Relaxed surfaces of AlTaO4 (P2/c)

Miller indices refer to the conventional cell with roughly a = 4.5 Å, b = 5.5 Å, c = 4.9 Å, beta = 90.5°. A slab's termination, or an adsorbate's site, needn't be the most stable one. Unless it was free, the lattice is the bulk crystal's, which may come from another functional.

A (11-1) slab (8 Al, 32 O and 8 Ta atoms), relaxed in r2SCAN:
48
Lattice="6.7363 0 0 -3.1179 6.3648 0 0 0 25.8021" pbc="T T F"
O 4.733 3.143 7.509
O 2.633 1.122 7.861
O 0.551 2.833 7.878
O 5.724 0.681 8.404
Al 0.884 1.117 8.443
Ta -0.598 4.127 8.541
O -2.174 5.571 8.562
Ta 4.121 1.805 8.659
Al 2.798 5.288 9.079
O 0.894 5.237 9.221
O 2.955 3.446 9.482
O -1.127 3.17 10.007
O 1.129 1.455 10.256
O 3.754 1.224 10.587
O 2.786 5.822 10.833
Al 0.907 5.818 11.165
Ta 2.509 2.746 11.255
O -0.947 5.44 11.361
O 1.001 3.904 11.566
Ta 0.702 0.233 11.721
Al -0.863 3.543 11.809
O 3.97 3.561 12.167
O -0.649 1.759 12.341
O 1.982 1.509 12.738
O 1.136 6.156 13.064
O 3.767 5.905 13.461
O -0.852 4.104 13.635
Al 3.981 4.121 13.994
Ta 5.534 1.067 14.081
O 2.117 3.761 14.236
O 4.065 2.225 14.441
Ta 0.609 4.919 14.547
Al 2.211 1.846 14.637
O 0.332 1.842 14.969
O 2.482 0.076 15.215
O 1.989 6.21 15.546
O 4.245 4.495 15.795
O 0.163 4.218 16.32
O 2.224 2.428 16.581
Al 0.32 2.377 16.723
Ta -1.003 5.859 17.143
O 5.292 2.094 17.24
Ta 3.716 3.537 17.261
Al 5.352 0.183 17.359
O 0.512 0.619 17.398
O 3.603 0.178 17.941
O 2.567 4.832 17.924
O -1.615 4.522 18.293

A (011) slab (6 Al, 24 O and 6 Ta atoms), relaxed in r2SCAN:
36
Lattice="4.524 0 0 0.1185 7.3204 0 0 0 25.5863" pbc="T T F"
O 3.37 1.104 7.486
O 1.215 5.871 7.837
Al 4.621 7.209 8.052
O 3.089 3.809 8.207
Ta 2.505 2.102 8.863
O 1.043 0.861 9.075
Ta 2.219 5.171 9.258
O 3.64 6.544 9.376
O 1.22 3.481 9.826
O 3.581 1.83 10.331
Al 0.053 0.173 10.748
O 1.335 6.057 10.82
O 3.415 4.477 11.043
Al 0.13 3.088 11.321
O 1.081 1.433 11.686
O 3.487 7.12 12.076
Ta 2.442 5.342 12.465
O 1.137 3.955 12.651
O 3.624 2.554 12.936
Ta 2.319 1.167 13.121
O 1.393 6.709 13.51
O 3.68 5.076 13.9
Al 0.107 3.421 14.265
O 1.346 2.032 14.543
O 3.426 0.452 14.766
Al 0.184 6.336 14.838
O 1.18 4.679 15.255
O 3.541 3.028 15.76
O 1.239 7.285 16.211
Ta 2.542 1.338 16.328
O 3.719 5.647 16.512
Ta 2.256 4.407 16.723
O 1.672 2.699 17.38
Al 0.259 6.62 17.535
O 3.546 0.638 17.749
O 1.392 5.405 18.1

A (110) slab (6 Al, 24 O and 6 Ta atoms), relaxed in r2SCAN:
36
Lattice="4.8824 0 0 -0.1098 7.0866 0 0 0 24.562" pbc="T T F"
O 0.918 1.575 7.128
O 1.373 5.07 7.1
Al 1.312 3.323 7.701
Ta 0.945 6.84 7.756
O 2.941 2.844 8.169
O 4.181 6.403 8.329
O 2.002 0.081 9.341
O 0.432 3.648 9.279
Ta 3.628 2.793 9.869
Al 3.528 6.454 10.038
O 4.487 1.111 10.162
O 2.809 4.721 10.152
O 1.997 2.346 10.907
O 0.265 5.95 10.929
Al 1.188 0.649 11.07
Ta 1.186 4.294 11.186
O 2.684 6.919 11.697
O 4.455 3.379 11.773
O 0.428 0.821 12.789
O 2.088 4.368 12.865
Ta 3.587 6.992 13.376
Al 3.694 3.551 13.492
O 4.508 5.337 13.633
O 2.885 1.855 13.655
O 0.395 3.089 14.4
O 1.964 6.566 14.41
Al 1.244 4.832 14.524
Ta 1.255 1.407 14.693
O 2.88 4.12 15.221
O 4.451 0.552 15.283
O 0.591 4.884 16.233
O 1.941 1.356 16.393
Ta 3.827 4.446 16.806
Al 3.571 0.877 16.861
O 3.964 2.625 17.434
O 3.4 6.216 17.462
